Relaxed structures: P63/m Ti3Se4(10-10) on F-43m BeS(110)

1 cell of Ti3Se4(10-10) on 2 of BeS(110), with [0001] along [1-10]; the film is strained by −1.3% and −3.6% in the plane and +1.6% along its normal. The learned potential PET-MAD placed the film on the substrate, for up to three pairs of terminations. DFT then relaxed up to 6 Å on each side of the interface, with the rest of the substrate held and the rest of the film rigid, and the same atoms of each slab alone.

The interface (22 Be, 22 S, 16 Se and 12 Ti atoms), relaxed in r2SCAN+rVV10:
72
Lattice="3.4399 0 0 0 9.7294 0 0 0 48" pbc="T T F"
S 1.717 3.59 6.731
S 1.717 8.455 6.731
Be 3.438 4.526 7.223
Be 3.438 9.39 7.223
S 0.002 1.22 8.539
Be 1.722 2.434 8.482
S 0.002 6.085 8.539
Be 1.722 7.299 8.482
S 1.72 3.641 10.237
S 1.72 8.506 10.237
Be 0.001 4.861 10.268
Be 0.001 9.726 10.268
S 0 1.216 11.961
Be 1.72 2.432 11.961
S 0 6.081 11.961
Be 1.72 7.297 11.961
Be 0 0 13.681
S 1.72 3.649 13.681
Be 0 4.865 13.681
S 1.72 8.513 13.681
S 0 1.216 15.401
Be 1.72 2.432 15.401
S 0 6.081 15.401
Be 1.72 7.297 15.401
Be 0 0 17.121
S 1.72 3.649 17.121
Be 0 4.865 17.121
S 1.72 8.513 17.121
S 0 1.216 18.841
Be 1.72 2.432 18.841
S 0 6.081 18.841
Be 1.72 7.297 18.841
S 1.72 3.657 20.547
Be 0 9.708 20.525
Be 0 4.88 20.573
S 1.72 8.501 20.561
S 0 1.212 22.248
Be 1.72 2.411 22.233
S 0 6.111 22.302
Be 1.72 7.332 22.353
Be 0 9.413 23.61
S 1.721 3.601 23.924
Be 0.001 4.933 24.003
S 1.72 8.498 24.098
Ti 0.001 3.109 25.748
Se 0.001 5.618 26.112
Se 1.721 1.895 27.099
Ti 1.721 4.434 27.663
Se 1.721 6.616 29.211
Se 0.001 3.722 29.47
Se 0.001 0.017 29.716
Ti 1.721 1.842 29.737
Ti 0.001 7.395 30.879
Ti 1.722 4.826 31.048
Ti 0.001 0.693 32.184
Se 1.72 2.5 32.219
Se 1.721 8.515 32.419
Se 0.002 5.596 32.724
Ti 3.439 7.78 34.194
Se 0 0.535 34.836
Se 1.72 6.792 35.752
Ti 1.719 9.277 36.398
Se 1.72 1.657 38.006
Se 0.001 4.69 38.15
Se 3.439 8.45 38.143
Ti 1.72 6.549 38.344
Ti 0.001 2.499 39.664
Ti 1.722 9.511 39.743
Ti 3.438 5.356 40.515
Se 1.719 7.155 40.876
Se 3.439 0.605 41.339
Se 1.721 3.63 41.302

The strained slab of P63/m Ti3Se4(10-10) alone (16 Se and 12 Ti atoms), relaxed in r2SCAN+rVV10:
28
Lattice="3.4399 0 0 0 9.7294 0 0 0 28.8" pbc="T T F"
Ti 0.001 3.254 6.604
Se 0.002 5.601 6.835
Se 1.721 1.955 7.849
Ti 1.722 4.506 8.471
Se 1.722 6.678 10.007
Se 0.002 3.763 10.268
Se 0.002 0.067 10.503
Ti 1.722 1.884 10.526
Ti 0.002 7.445 11.668
Ti 1.722 4.878 11.841
Ti 0.002 0.745 12.975
Se 1.721 2.552 13.01
Se 1.722 8.567 13.209
Se 0.003 5.649 13.515
Ti 0 7.832 14.984
Se 0.001 0.587 15.626
Se 1.72 6.843 16.543
Ti 1.72 9.329 17.188
Se 1.721 1.709 18.796
Se 0.001 4.742 18.94
Se 0 8.502 18.934
Ti 1.721 6.601 19.134
Ti 0.002 2.551 20.455
Ti 1.722 9.563 20.534
Ti 3.439 5.408 21.306
Se 1.72 7.207 21.667
Se 0 0.657 22.13
Se 1.722 3.682 22.093

The interface (22 Be, 22 S, 16 Se and 12 Ti atoms), relaxed in r2SCAN+rVV10:
72
Lattice="3.4399 0 0 0 9.7294 0 0 0 50.4" pbc="T T F"
S 1.717 3.59 6.9
S 1.717 8.455 6.9
Be 3.438 4.526 7.391
Be 3.438 9.39 7.391
Be 1.722 2.434 8.65
Be 1.722 7.299 8.65
S 0.002 1.22 8.708
S 0.002 6.085 8.708
S 1.72 3.641 10.406
Be 0.001 4.861 10.436
S 1.72 8.506 10.406
Be 0.001 9.726 10.436
S 0 1.216 12.129
Be 1.72 2.432 12.129
S 0 6.081 12.129
Be 1.72 7.297 12.129
Be 0 0 13.849
S 1.72 3.649 13.849
Be 0 4.865 13.849
S 1.72 8.513 13.849
S 0 1.216 15.569
Be 1.72 2.432 15.569
S 0 6.081 15.569
Be 1.72 7.297 15.569
Be 0 0 17.289
S 1.72 3.649 17.289
Be 0 4.865 17.289
S 1.72 8.513 17.289
S 0 1.216 19.009
Be 1.72 2.432 19.009
S 0 6.081 19.009
Be 1.72 7.297 19.009
S 1.72 3.649 20.744
Be 0 4.867 20.722
S 1.72 8.498 20.731
Be 0.001 9.715 20.692
S 0.001 1.25 22.4
S 0.001 6.052 22.441
Be 1.721 2.431 22.48
Be 1.721 7.283 22.496
Be 0.001 9.463 23.727
Be 0.001 4.734 24.09
S 1.721 8.548 24.195
S 1.721 3.525 24.302
Se 0.002 6.16 25.759
Ti 1.722 4.664 26.686
Se 0.002 3.487 28.326
Se 1.722 6.514 28.45
Se 0.002 9.585 28.725
Ti 1.722 1.657 28.923
Ti 0.002 7.289 30.045
Ti 1.723 4.617 30.072
Ti 0.002 0.533 31.22
Se 1.722 2.367 31.324
Se 1.722 8.399 31.529
Se 0.004 5.418 31.775
Ti 0.001 7.602 33.245
Se 0.001 0.357 33.887
Se 1.721 6.613 34.804
Ti 1.721 9.099 35.449
Se 1.723 1.546 36.922
Se 0.002 8.355 37.222
Se 0.002 4.643 37.427
Ti 1.723 6.475 37.488
Ti 0.004 2.307 38.628
Ti 1.723 9.504 38.759
Ti 0.002 5.391 39.743
Se 1.722 7.17 40.007
Se 1.723 3.565 40.284
Se 0.002 0.474 40.452
Ti 0.007 2.462 41.91
Se 1.727 2.224 43.584

The strained slab of P63/m Ti3Se4(10-10) alone (16 Se and 12 Ti atoms), relaxed in r2SCAN+rVV10:
28
Lattice="3.4399 0 0 0 9.7294 0 0 0 32" pbc="T T F"
Se 0.004 4.656 6.798
Ti 1.724 4.437 8.465
Se 1.723 6.457 9.888
Se 0.004 3.426 10.141
Se 0.004 9.546 10.35
Ti 1.724 1.603 10.609
Ti 0.004 7.218 11.571
Ti 1.724 4.638 11.711
Ti 0.003 0.495 12.85
Se 1.723 2.339 13.001
Se 1.723 8.341 13.1
Se 0.005 5.405 13.392
Ti 0.002 7.589 14.861
Se 0.002 0.344 15.503
Se 1.722 6.601 16.42
Ti 1.722 9.086 17.065
Se 1.724 1.533 18.538
Se 0.003 8.342 18.838
Se 0.003 4.63 19.044
Ti 1.724 6.462 19.105
Ti 0.005 2.294 20.244
Ti 1.724 9.491 20.376
Ti 0.003 5.378 21.36
Se 1.723 7.158 21.623
Se 1.724 3.553 21.9
Se 0.003 0.462 22.069
Ti 0.008 2.45 23.526
Se 1.728 2.211 25.201

The interface (22 Be, 22 S, 16 Se and 12 Ti atoms), relaxed in r2SCAN+rVV10:
72
Lattice="3.4399 0 0 0 9.7294 0 0 0 50.4" pbc="T T F"
S 1.717 3.59 7.637
S 1.717 8.455 7.637
Be 3.438 4.526 8.128
Be 3.438 9.39 8.128
S 0.002 1.22 9.445
Be 1.722 2.434 9.387
S 0.002 6.085 9.445
Be 1.722 7.299 9.387
S 1.72 3.641 11.143
S 1.72 8.506 11.143
Be 0.001 4.861 11.173
Be 0.001 9.726 11.173
S 0 1.216 12.866
Be 1.72 2.432 12.866
S 0 6.081 12.866
Be 1.72 7.297 12.866
Be 0 0 14.586
S 1.72 3.649 14.586
Be 0 4.865 14.586
S 1.72 8.513 14.586
S 0 1.216 16.306
Be 1.72 2.432 16.306
S 0 6.081 16.306
Be 1.72 7.297 16.306
Be 0 0 18.026
S 1.72 3.649 18.026
Be 0 4.865 18.026
S 1.72 8.513 18.026
S 0 1.216 19.746
Be 1.72 2.432 19.746
S 0 6.081 19.746
Be 1.72 7.297 19.746
Be 0 4.861 21.444
S 1.72 8.514 21.436
Be 3.439 0.007 21.471
S 1.72 3.651 21.473
S 3.439 1.258 23.198
Be 1.719 2.432 23.209
S 3.439 6.074 23.182
Be 1.719 7.317 23.166
Be 3.439 4.59 24.569
S 1.719 8.555 24.764
Be 3.439 9.627 24.791
S 1.719 3.598 25.02
Se 3.438 0.853 27.147
Se 1.718 7.547 27.533
Ti 1.718 2.672 27.805
Se 3.438 4.5 27.878
Ti 1.718 9.546 28.97
Ti 3.438 6.795 29.113
Se 1.718 2.027 30.259
Ti 3.438 3.855 30.325
Se 1.718 5.72 30.65
Se 3.438 8.752 30.704
Ti 3.438 6.537 32.357
Se 3.438 4.053 32.999
Se 1.718 7.526 33.916
Ti 1.718 5.041 34.561
Se 1.72 2.864 36.034
Se 3.439 5.784 36.334
Se 3.439 9.496 36.54
Ti 1.718 7.689 36.574
Ti 0.001 2.113 37.703
Ti 1.721 4.633 37.895
Se 1.718 6.968 39.043
Ti 0 8.777 38.988
Se 1.719 0.946 39.249
Se 3.439 3.869 39.555
Ti 0 1.697 41.058
Se 3.434 8.859 41.67
Se 1.72 2.77 42.641
Ti 1.716 0.409 42.881

The strained slab of P63/m Ti3Se4(10-10) alone (16 Se and 12 Ti atoms), relaxed in r2SCAN+rVV10:
28
Lattice="3.4399 0 0 0 9.7294 0 0 0 28.8" pbc="T T F"
Se 3.438 0.911 6.644
Se 1.718 7.649 6.657
Se 3.438 4.457 7.109
Ti 1.718 2.637 7.37
Ti 3.438 6.807 8.258
Ti 1.718 9.556 8.313
Ti 3.438 3.89 9.634
Se 1.718 2.026 9.758
Se 1.718 5.769 9.856
Se 3.438 8.706 9.968
Ti 3.438 6.577 11.608
Se 3.438 4.093 12.25
Se 1.718 7.566 13.167
Ti 1.718 5.081 13.813
Se 1.72 2.903 15.285
Se 3.439 5.824 15.585
Ti 1.718 7.729 15.825
Se 3.439 9.536 15.791
Ti 0.001 2.153 16.954
Ti 1.721 4.673 17.146
Ti 0.001 8.816 18.239
Se 1.719 7.008 18.294
Se 1.719 0.986 18.5
Se 3.439 3.909 18.806
Ti 0 1.736 20.309
Se 3.434 8.899 20.921
Se 1.72 2.81 21.892
Ti 1.716 0.449 22.132
